Relaxed structures from a DFT study of one He atom on free-standing pristine monolayer 1T-HfS2

They can include metastable forms, forms that only their symmetry keeps from distorting, and reference structures, such as a clean host or a free molecule. Many lattices were held, and may come from another functional. Learned potentials proposed many of the starting structures, and made any amorphous part.

A sheet (16 Hf and 32 S atoms), relaxed in r2SCAN+rVV10:
48
Lattice="14.5207 0 0 -7.2604 12.5753 0 0 0 17" pbc="T T F"
S 0.906 2.622 7.073
S 4.539 2.62 7.072
S 8.167 2.622 7.073
S 11.799 2.62 7.072
S -0.907 5.762 7.073
S 2.722 5.763 7.074
S 6.354 5.762 7.073
S 9.982 5.763 7.074
S -2.724 8.91 7.073
S 0.908 8.908 7.072
S 4.537 8.91 7.073
S 8.169 8.908 7.073
S -4.537 12.049 7.073
S 2.724 12.05 7.073
S -0.908 12.051 7.074
S 6.352 12.051 7.074
Hf -0.907 1.572 8.5
Hf 2.723 1.572 8.497
Hf 6.353 1.572 8.5
Hf 9.983 1.572 8.497
Hf -2.723 4.716 8.5
Hf 0.908 4.716 8.503
Hf 4.538 4.716 8.5
Hf 8.168 4.716 8.503
Hf -4.538 7.859 8.5
Hf -0.908 7.859 8.497
Hf 2.723 7.859 8.5
Hf 6.353 7.859 8.497
Hf -6.353 11.003 8.501
Hf -2.723 11.003 8.503
Hf 0.907 11.003 8.5
Hf 4.538 11.003 8.503
S 0.908 0.525 9.926
S 4.536 0.526 9.927
S 8.169 0.524 9.926
S 11.797 0.526 9.927
S -0.908 3.667 9.928
S 2.724 3.666 9.927
S 6.352 3.667 9.928
S 9.984 3.666 9.927
S -2.722 6.812 9.926
S 0.906 6.814 9.927
S 4.538 6.812 9.926
S 8.167 6.814 9.927
S -4.538 9.955 9.928
S -0.906 9.954 9.927
S 2.722 9.955 9.928
S 6.354 9.954 9.927

A sheet (1 He, 16 Hf and 32 S atoms), relaxed in r2SCAN+rVV10:
49
Lattice="14.5207 0 0 -7.2604 12.5753 0 0 0 17" pbc="T T F"
S 0.907 2.622 5.499
S 4.54 2.62 5.499
S 8.168 2.622 5.501
S 11.799 2.62 5.5
S -0.905 5.762 5.5
S 2.723 5.764 5.502
S 6.355 5.761 5.501
S 9.983 5.763 5.502
S -2.723 8.909 5.501
S 0.909 8.908 5.501
S 4.537 8.91 5.502
S 8.169 8.907 5.499
S -4.535 12.048 5.499
S 2.725 12.048 5.502
S -0.907 12.05 5.502
S 6.352 12.05 5.501
Hf -0.906 1.571 6.927
Hf 2.723 1.571 6.923
Hf 6.354 1.571 6.928
Hf 9.984 1.571 6.925
Hf -2.722 4.715 6.927
Hf 0.909 4.715 6.93
Hf 4.539 4.715 6.928
Hf 8.169 4.715 6.931
Hf -4.537 7.859 6.927
Hf -0.907 7.859 6.925
Hf 2.724 7.859 6.929
Hf 6.353 7.859 6.925
Hf -6.352 11.003 6.926
Hf -2.721 11.003 6.931
Hf 0.908 11.003 6.929
Hf 4.539 11.003 6.932
S 0.91 0.524 8.352
S 4.537 0.526 8.354
S 8.17 0.524 8.354
S 11.799 0.526 8.355
S -0.907 3.667 8.355
S 2.725 3.664 8.353
S 6.353 3.667 8.356
S 9.985 3.665 8.355
S -2.721 6.811 8.353
S 0.907 6.813 8.355
S 4.539 6.811 8.354
S 8.168 6.814 8.355
S -4.538 9.955 8.355
S -0.906 9.953 8.355
S 2.723 9.955 8.357
S 6.356 9.954 8.355
He -0.383 1.888 11.501

A sheet (1 He, 16 Hf and 32 S atoms), relaxed in r2SCAN+rVV10:
49
Lattice="14.5207 0 0 -7.2604 12.5753 0 0 0 17" pbc="T T F"
S 0.906 2.623 5.542
S 4.539 2.62 5.543
S 8.169 2.622 5.548
S 11.797 2.622 5.545
S -0.907 5.761 5.545
S 2.723 5.763 5.546
S 6.356 5.762 5.548
S 9.983 5.763 5.549
S -2.724 8.908 5.545
S 0.909 8.908 5.544
S 4.537 8.909 5.546
S 8.17 8.906 5.544
S -4.536 12.048 5.542
S 2.724 12.05 5.546
S -0.907 12.051 5.545
S 6.351 12.05 5.544
Hf -0.907 1.572 6.97
Hf 2.722 1.571 6.965
Hf 6.353 1.571 6.972
Hf 9.984 1.571 6.972
Hf -2.722 4.716 6.974
Hf 0.908 4.716 6.974
Hf 4.538 4.716 6.972
Hf 8.169 4.715 6.979
Hf -4.537 7.859 6.974
Hf -0.907 7.859 6.969
Hf 2.723 7.859 6.973
Hf 6.353 7.86 6.971
Hf -6.353 11.003 6.969
Hf -2.722 11.003 6.973
Hf 0.908 11.003 6.973
Hf 4.538 11.003 6.975
S 0.909 0.524 8.395
S 4.536 0.526 8.397
S 8.168 0.524 8.399
S 11.799 0.525 8.399
S -0.907 3.666 8.4
S 2.724 3.664 8.397
S 6.351 3.666 8.4
S 9.985 3.665 8.402
S -2.721 6.813 8.399
S 0.907 6.813 8.399
S 4.538 6.811 8.399
S 8.167 6.814 8.401
S -4.538 9.957 8.399
S -0.907 9.954 8.398
S 2.723 9.955 8.401
S 6.355 9.955 8.399
He 6.281 12.041 11.458

A sheet (1 He, 16 Hf and 32 S atoms), relaxed in r2SCAN+rVV10:
49
Lattice="14.5207 0 0 -7.2604 12.5753 0 0 0 17" pbc="T T F"
He -6.273 11.023 5.532
S 0.904 2.62 8.614
S 4.536 2.62 8.607
S 8.168 2.62 8.608
S 11.8 2.618 8.612
S -0.906 5.759 8.609
S 2.72 5.762 8.61
S 6.353 5.761 8.606
S 9.983 5.761 8.607
S -2.724 8.909 8.604
S 0.908 8.907 8.606
S 4.535 8.911 8.607
S 8.167 8.911 8.604
S 2.725 12.05 8.61
S -4.54 12.051 8.608
S -0.908 12.051 8.607
S 6.352 12.054 8.613
Hf -0.908 1.571 10.044
Hf 2.722 1.571 10.036
Hf 6.352 1.572 10.033
Hf 9.982 1.571 10.035
Hf -2.724 4.715 10.036
Hf 0.907 4.715 10.042
Hf 4.537 4.715 10.034
Hf 8.167 4.715 10.036
Hf -0.909 7.859 10.029
Hf 2.722 7.859 10.035
Hf 6.352 7.859 10.029
Hf 9.982 7.859 10.029
Hf -6.354 11.004 10.037
Hf -2.724 11.004 10.033
Hf 0.907 11.003 10.034
Hf 4.538 11.003 10.04
S 0.91 0.523 11.466
S 4.538 0.524 11.461
S 8.166 0.524 11.461
S 11.794 0.525 11.467
S -0.91 3.67 11.468
S 2.725 3.666 11.464
S 6.352 3.667 11.462
S 9.982 3.667 11.463
S -2.724 6.814 11.459
S 0.905 6.815 11.462
S 4.539 6.812 11.46
S 8.167 6.814 11.458
S -4.538 9.953 11.46
S -0.909 9.954 11.458
S 2.721 9.955 11.463
S 6.354 9.951 11.463
